Relaxed surfaces of Bi3S4 (R-3m)

Miller indices refer to the conventional cell with roughly a = 4.2 Å, c = 39.7 Å. A slab's termination, or an adsorbate's site, needn't be the most stable one. Unless it was free, the lattice is the bulk crystal's, which may come from another functional.

A (0001) slab with N added as an adsorbate (Bi9NS12), relaxed in RPBE with the first 12 atoms held:
22
Lattice="0 7.2374 0 -6.2678 3.6187 0 0 0 23.9489" pbc="T T F"
S 0 0 5.79
S -2.089 3.619 5.79
S -4.179 7.237 5.79
Bi -4.179 2.412 7.107
Bi 0 2.412 7.107
Bi -2.089 6.031 7.107
S -2.089 1.206 9.119
S -4.179 4.825 9.119
S 0 4.825 9.119
Bi 0 0 10.724
Bi -2.089 3.619 10.724
Bi -4.179 7.237 10.724
S -4.178 2.413 12.159
S 0 2.413 12.159
S -2.089 6.031 12.168
Bi -3.869 4.903 15.758
Bi -0.31 4.903 15.758
Bi -2.089 7.986 15.758
N -2.089 5.931 16.63
S -2.089 3.095 16.945
S -5.901 3.73 16.944
S -4.545 7.348 16.944

A (0001) slab with N added as an adsorbate (Bi9NS12), relaxed in RPBE with the first 12 atoms held:
22
Lattice="0 7.2374 0 -6.2678 3.6187 0 0 0 23.9489" pbc="T T F"
S 0 0 5.79
S -2.089 3.619 5.79
S -4.179 7.237 5.79
Bi -4.179 2.412 7.107
Bi 0 2.412 7.107
Bi -2.089 6.031 7.107
S -2.089 1.206 9.119
S -4.179 4.825 9.119
S 0 4.825 9.119
Bi 0 0 10.724
Bi -2.089 3.619 10.724
Bi -4.179 7.237 10.724
S -4.178 2.412 12.152
S 0 2.412 12.286
S -2.089 6.031 12.286
N -4.18 2.413 13.85
Bi -2.278 1.315 14.818
Bi -4.18 4.61 14.817
Bi -6.082 8.552 14.817
S -6.191 3.574 16.208
S -2.169 3.575 16.209
S -4.18 7.328 16.209

A (0001) slab with CO2H added as an adsorbate (Bi9CHO2S12), relaxed in RPBE with the first 12 atoms held:
25
Lattice="0 7.2374 0 -6.2678 3.6187 0 0 0 23.9489" pbc="T T F"
S 0 0 5.79
S -2.089 3.619 5.79
S -4.179 7.237 5.79
Bi -4.179 2.412 7.107
Bi 0 2.412 7.107
Bi -2.089 6.031 7.107
S -2.089 1.206 9.119
S -4.179 4.825 9.119
S 0 4.825 9.119
Bi 0 0 10.724
Bi -2.089 3.619 10.724
Bi -4.179 7.237 10.724
S -4.222 2.437 12.296
S -2.09 5.982 12.294
S -6.228 6.054 12.284
Bi -4.17 4.827 14.331
Bi -6.261 8.453 14.33
Bi -2.099 8.441 15.682
S -2.095 4.033 15.858
S -4.509 7.048 15.853
S -5.916 10.647 15.857
C -2.092 1.207 18.082
O -0.967 1.85 18.501
O -2.929 7.965 18.807
H -0.973 1.847 19.485
